Relaxed structures: P63mc ZnO(0001)A on P63/mmc WS2(0001)

4 cells of ZnO(0001)A on 4 of WS2(0001), with [1-210] along [11-20]; the film is strained by −2.0% and −2.0% in the plane and +2.0% along its normal. The learned potential PET-MAD placed the film on the substrate, for up to three pairs of terminations. DFT then relaxed up to 6 Å on each side of the interface, with the rest of the substrate held and the rest of the film rigid, and the same atoms of each slab alone.

The strained slab of P63mc ZnO(0001)A alone (36 O and 36 Zn atoms), relaxed in r2SCAN+rVV10:
72
Lattice="6.3348 0 0 -3.1674 5.4861 0 0 0 35.84" pbc="T T F"
Zn 3.515 0.066 6.715
Zn 1.635 2.56 6.714
Zn -1.6 2.942 6.715
O 1.789 0.753 6.999
O 5.002 1.104 7.001
O 0.128 3.684 6.994
O 3.093 3.711 7.001
Zn 1.704 0.861 8.944
Zn 4.95 0.971 8.945
Zn 3.232 3.726 8.946
Zn 0.128 3.682 9.067
O 0.128 0.024 9.7
O 3.348 0.037 9.66
O 1.695 2.714 9.66
O -1.493 2.807 9.66
Zn 0.126 0.021 11.633
Zn 3.293 0.021 11.633
Zn -1.458 2.764 11.633
Zn 1.71 2.764 11.633
O 1.71 0.935 12.322
O 4.877 0.935 12.322
O 0.126 3.678 12.322
O 3.294 3.678 12.322
Zn 1.71 0.935 14.284
Zn 4.877 0.935 14.284
Zn 0.126 3.678 14.284
Zn 3.293 3.678 14.284
O 0.126 0.021 14.974
O 3.293 0.021 14.974
O -1.458 2.764 14.974
O 1.71 2.764 14.974
Zn 0.126 0.021 16.937
Zn 3.293 0.021 16.937
Zn -1.458 2.764 16.937
Zn 1.71 2.764 16.937
O 1.71 0.935 17.626
O 4.877 0.935 17.626
O 0.126 3.678 17.626
O 3.294 3.678 17.626
Zn 1.71 0.935 19.589
Zn 4.877 0.935 19.589
Zn 0.126 3.678 19.589
Zn 3.293 3.678 19.589
O 0.126 0.021 20.278
O 3.293 0.021 20.278
O -1.458 2.764 20.278
O 1.71 2.764 20.278
Zn 0.126 0.021 22.241
Zn 3.293 0.021 22.241
Zn -1.458 2.764 22.241
Zn 1.71 2.764 22.241
O 1.71 0.935 22.93
O 4.877 0.935 22.93
O 0.126 3.678 22.93
O 3.294 3.678 22.93
Zn 1.669 0.91 24.904
Zn 4.92 0.909 24.904
Zn 0.126 3.677 24.855
Zn 3.293 3.727 24.904
O 3.293 0.021 25.509
O -1.461 2.763 25.506
O 1.712 2.763 25.506
O 0.127 0.022 25.755
Zn -1.357 2.825 27.44
Zn 1.603 2.822 27.441
Zn 0.125 5.387 27.447
Zn 0.126 0.021 27.847
O 0.122 3.677 28.193
O 1.799 0.987 28.268
O 4.787 0.987 28.268
O 3.289 3.577 28.266
Zn 3.294 1.853 29.136

The interface (36 O, 32 S, 16 W and 36 Zn atoms), relaxed in r2SCAN+rVV10:
120
Lattice="6.3348 0 0 -3.1674 5.4861 0 0 0 60.48" pbc="T T F"
S 1.585 0.913 7.211
S 4.752 0.913 7.211
S 0.001 3.656 7.211
S 3.169 3.656 7.211
W -0.001 1.827 8.773
W 3.167 1.827 8.773
W -1.584 4.57 8.773
W 1.583 4.57 8.773
S 1.584 0.914 10.335
S 4.751 0.914 10.335
S 0 3.657 10.335
S 3.168 3.657 10.335
S 0 1.829 13.388
S 3.167 1.829 13.388
S -1.584 4.572 13.388
S 1.584 4.572 13.388
W 1.584 0.914 14.95
W 4.751 0.914 14.95
W 0 3.657 14.95
W 3.167 3.657 14.95
S 0 1.829 16.511
S 3.167 1.829 16.511
S -1.584 4.572 16.511
S 1.584 4.572 16.511
S 1.584 0.914 19.598
S 4.751 0.914 19.598
S 0 3.657 19.598
S 3.167 3.657 19.598
W 0 1.829 21.159
W 3.167 1.829 21.159
W -1.584 4.572 21.159
W 1.584 4.572 21.159
S 1.584 0.914 22.721
S 4.751 0.914 22.721
S 0 3.657 22.721
S 3.167 3.657 22.721
S -0.001 0.102 25.708
S -1.554 2.795 25.93
S 1.556 2.794 25.923
S 3.174 0.029 25.952
W -1.776 4.673 27.432
W 1.783 4.661 27.432
W 0.006 1.742 27.475
W 3.166 1.918 27.475
S 0.006 5.428 28.745
S -1.57 2.813 29.036
S 1.575 2.811 29.045
S 0 0.079 29.209
O 0.003 5.183 30.254
Zn -1.555 3.362 31.52
Zn 1.559 3.363 31.523
Zn 0.002 0.525 31.61
Zn 3.17 0.617 31.971
O 0.001 2.39 32.187
O 3.17 2.494 32.24
O -1.626 5.113 32.38
O 1.63 5.113 32.382
Zn 0.003 2.419 34.204
Zn 3.171 2.459 34.263
Zn -1.599 5.149 34.346
Zn 1.606 5.149 34.348
O 3.171 0.615 34.925
O -1.564 3.31 34.945
O 1.571 3.309 34.945
O 0.004 0.622 34.958
Zn 0.003 0.602 36.919
Zn 3.171 0.602 36.919
Zn -1.58 3.345 36.919
Zn 1.587 3.345 36.919
O 0.003 2.431 37.608
O 3.171 2.431 37.608
O -1.58 5.174 37.608
O 1.587 5.174 37.608
Zn 0.003 2.431 39.571
Zn 3.171 2.431 39.571
Zn -1.581 5.174 39.571
Zn 1.587 5.174 39.571
O 0.003 0.602 40.26
O 3.171 0.602 40.26
O -1.58 3.345 40.26
O 1.587 3.345 40.26
Zn 0.003 0.602 42.223
Zn 3.171 0.602 42.223
Zn -1.58 3.345 42.223
Zn 1.587 3.345 42.223
O 0.003 2.431 42.912
O 3.171 2.431 42.912
O -1.58 5.174 42.912
O 1.587 5.174 42.912
Zn 0.003 2.431 44.875
Zn 3.171 2.431 44.875
Zn -1.581 5.174 44.875
Zn 1.587 5.174 44.875
O 0.003 0.602 45.564
O 3.171 0.602 45.564
O -1.58 3.345 45.564
O 1.587 3.345 45.564
Zn 0.003 0.602 47.527
Zn 3.171 0.602 47.527
Zn -1.58 3.345 47.527
Zn 1.587 3.345 47.527
O 0.003 2.431 48.216
O 3.171 2.431 48.216
O -1.58 5.174 48.216
O 1.587 5.174 48.216
Zn 0.002 2.414 50.177
Zn 3.168 2.428 50.171
Zn -1.595 5.183 50.178
Zn 1.599 5.182 50.179
O 0.002 0.603 50.83
O 3.169 0.614 50.879
O -1.592 3.34 50.87
O 1.596 3.339 50.874
Zn 3.166 0.361 52.82
Zn -1.371 3.469 52.809
Zn 1.369 3.468 52.812
Zn -0.001 0.604 52.871
O -0.001 2.401 53.441
O -1.611 5.191 53.436
O 1.61 5.191 53.436

The strained slab of P63mc ZnO(0001)A alone (36 O and 36 Zn atoms), relaxed in r2SCAN+rVV10:
72
Lattice="6.3348 0 0 -3.1674 5.4861 0 0 0 38.4" pbc="T T F"
O 0.008 4.297 7.672
Zn 3.175 0.471 8.734
Zn -1.43 3.467 8.734
Zn 1.446 3.466 8.733
O 3.175 2.468 9.187
Zn 0.007 0.639 9.413
O 0.008 2.468 9.7
O -1.576 5.211 9.7
O 1.591 5.21 9.7
Zn 3.173 2.466 11.284
Zn 0.006 2.499 11.642
Zn -1.549 5.192 11.642
Zn 1.56 5.192 11.641
O 3.173 0.711 12.221
O -1.641 3.344 12.221
O 1.653 3.344 12.221
O 0.006 0.637 12.257
Zn 0.005 0.635 14.192
Zn 3.172 0.635 14.192
Zn -1.579 3.378 14.192
Zn 1.589 3.378 14.192
O 0.005 2.463 14.881
O 3.173 2.463 14.881
O -1.579 5.206 14.881
O 1.589 5.206 14.881
Zn 0.005 2.463 16.844
Zn 3.172 2.463 16.844
Zn -1.579 5.207 16.844
Zn 1.588 5.207 16.844
O 0.005 0.635 17.533
O 3.172 0.635 17.533
O -1.579 3.378 17.533
O 1.589 3.378 17.533
Zn 0.005 0.635 19.496
Zn 3.172 0.635 19.496
Zn -1.579 3.378 19.496
Zn 1.589 3.378 19.496
O 0.005 2.463 20.185
O 3.173 2.463 20.185
O -1.579 5.206 20.185
O 1.589 5.206 20.185
Zn 0.005 2.463 22.148
Zn 3.172 2.463 22.148
Zn -1.579 5.207 22.148
Zn 1.588 5.207 22.148
O 0.005 0.635 22.837
O 3.172 0.635 22.837
O -1.579 3.378 22.837
O 1.589 3.378 22.837
Zn 0.005 0.635 24.8
Zn 3.172 0.635 24.8
Zn -1.579 3.378 24.8
Zn 1.589 3.378 24.8
O 0.005 2.463 25.489
O 3.173 2.463 25.489
O -1.579 5.206 25.489
O 1.589 5.206 25.489
Zn 0.003 2.447 27.45
Zn 3.17 2.461 27.444
Zn -1.594 5.215 27.451
Zn 1.601 5.214 27.452
O 0.004 0.636 28.104
O -1.59 3.373 28.143
O 1.598 3.371 28.148
O 3.171 0.646 28.152
Zn 3.168 0.393 30.094
Zn 0.001 0.636 30.144
Zn -1.369 3.501 30.082
Zn 1.371 3.5 30.086
O 0.001 2.433 30.714
O -1.609 5.223 30.709
O 1.612 5.223 30.709
